Relaxed crystal structures

SrRhGa4 (Pmma), relaxed in r2SCAN:
{"group": "Pmma", "cell": {"a": 7.856, "b": 4.09, "c": 7.233}, "sites": [["Sr", "2e", 0.25, 0, 0.3867], ["Rh", "2e", 0.25, 0, 0.8183], ["Ga", "2a", 0, 0, 0], ["Ga", "2f", 0.25, 0.5, 0.0555], ["Ga", "4j", 0.0659, 0.5, 0.7073]]}

BaIrGa4 (Pmma), relaxed in r2SCAN:
{"group": "Pmma", "cell": {"a": 7.924, "b": 4.142, "c": 7.765}, "sites": [["Ba", "2e", 0.25, 0, 0.3952], ["Ir", "2e", 0.25, 0, 0.8314], ["Ga", "2a", 0, 0, 0], ["Ga", "2f", 0.25, 0.5, 0.0601], ["Ga", "4j", 0.0703, 0.5, 0.7337]]}

RaIrGa4 (Pmma), relaxed in r2SCAN:
{"group": "Pmma", "cell": {"a": 7.993, "b": 4.165, "c": 8.009}, "sites": [["Ra", "2e", 0.25, 0, 0.4023], ["Ir", "2e", 0.25, 0, 0.8395], ["Ga", "2a", 0, 0, 0], ["Ga", "2f", 0.25, 0.5, 0.062], ["Ga", "4j", 0.0716, 0.5, 0.7491]]}

RaIrGa4 (Pmma), relaxed in PBEsol:
{"group": "Pmma", "cell": {"a": 7.95, "b": 4.122, "c": 7.859}, "sites": [["Ra", "2e", 0.25, 0, 0.3987], ["Ir", "2e", 0.25, 0, 0.8335], ["Ga", "2a", 0, 0, 0], ["Ga", "2f", 0.25, 0.5, 0.0597], ["Ga", "4j", 0.0697, 0.5, 0.7387]]}

RaIrAl4 (Pmma), relaxed in r2SCAN:
{"group": "Pmma", "cell": {"a": 8.011, "b": 4.175, "c": 8.123}, "sites": [["Ra", "2e", 0.25, 0, 0.4104], ["Ir", "2e", 0.25, 0, 0.8422], ["Al", "2a", 0, 0, 0], ["Al", "2f", 0.25, 0.5, 0.0572], ["Al", "4j", 0.0739, 0.5, 0.7669]]}

RaCoAl4 (Pmma), relaxed in r2SCAN:
{"group": "Pmma", "cell": {"a": 7.867, "b": 4.022, "c": 8.141}, "sites": [["Ra", "2e", 0.25, 0, 0.4146], ["Co", "2e", 0.25, 0, 0.8536], ["Al", "2a", 0, 0, 0], ["Al", "2f", 0.25, 0.5, 0.0568], ["Al", "4j", 0.0788, 0.5, 0.7738]]}

RaRhAl4 (Pmma), relaxed in r2SCAN:
{"group": "Pmma", "cell": {"a": 7.995, "b": 4.159, "c": 8.141}, "sites": [["Ra", "2e", 0.25, 0, 0.413], ["Rh", "2e", 0.25, 0, 0.8437], ["Al", "2a", 0, 0, 0], ["Al", "2f", 0.25, 0.5, 0.0585], ["Al", "4j", 0.0713, 0.5, 0.7711]]}

BaRhAl4 (Pmma), relaxed in r2SCAN:
{"group": "Pmma", "cell": {"a": 7.957, "b": 4.141, "c": 7.857}, "sites": [["Ba", "2e", 0.25, 0, 0.4061], ["Rh", "2e", 0.25, 0, 0.8374], ["Al", "2a", 0, 0, 0], ["Al", "2f", 0.25, 0.5, 0.0572], ["Al", "4j", 0.0706, 0.5, 0.7564]]}

BaCoAl4 (Pmma), relaxed in r2SCAN:
{"group": "Pmma", "cell": {"a": 7.823, "b": 4.008, "c": 7.86}, "sites": [["Ba", "2e", 0.25, 0, 0.4091], ["Co", "2e", 0.25, 0, 0.8473], ["Al", "2a", 0, 0, 0], ["Al", "2f", 0.25, 0.5, 0.0557], ["Al", "4j", 0.0778, 0.5, 0.7611]]}

RaRhAl4 (Pmma), relaxed in PBEsol:
{"group": "Pmma", "cell": {"a": 7.976, "b": 4.118, "c": 7.949}, "sites": [["Ra", "2e", 0.25, 0, 0.4088], ["Rh", "2e", 0.25, 0, 0.839], ["Al", "2a", 0, 0, 0], ["Al", "2f", 0.25, 0.5, 0.0578], ["Al", "4j", 0.07, 0.5, 0.7588]]}

CaIrIn4 (Pmma), relaxed in r2SCAN:
{"group": "Pmma", "cell": {"a": 8.701, "b": 4.266, "c": 7.492}, "sites": [["Ca", "2e", 0.25, 0, 0.4016], ["Ir", "2e", 0.25, 0, 0.8058], ["In", "2a", 0, 0, 0], ["In", "2f", 0.25, 0.5, 0.0669], ["In", "4j", 0.0652, 0.5, 0.6855]]}

RaRhAl4 (Cmcm), relaxed in r2SCAN:
{"group": "Cmcm", "cell": {"a": 4.256, "b": 17.753, "c": 7.12}, "sites": [["Ra", "4c", 0, 0.1138, 0.25], ["Rh", "4c", 0, 0.7775, 0.25], ["Al", "8f", 0, 0.2959, 0.061], ["Al", "4c", 0, 0.9147, 0.25], ["Al", "4b", 0, 0.5, 0]]}

RaRhAl4 (P4/nbm), relaxed in r2SCAN:
{"group": "P4/nbm", "origin": 2, "cell": {"a": 6.131, "c": 7.849}, "sites": [["Ra", "2b", 0.25, 0.25, 0.5], ["Rh", "2a", 0.25, 0.25, 0], ["Al", "8m", 0.0972, 0.9028, 0.1337]]}

SrRhAl4 (P4/nbm), relaxed in r2SCAN:
{"group": "P4/nbm", "origin": 2, "cell": {"a": 6.118, "c": 7.264}, "sites": [["Sr", "2b", 0.25, 0.25, 0.5], ["Rh", "2a", 0.25, 0.25, 0], ["Al", "8m", 0.0973, 0.9027, 0.1444]]}
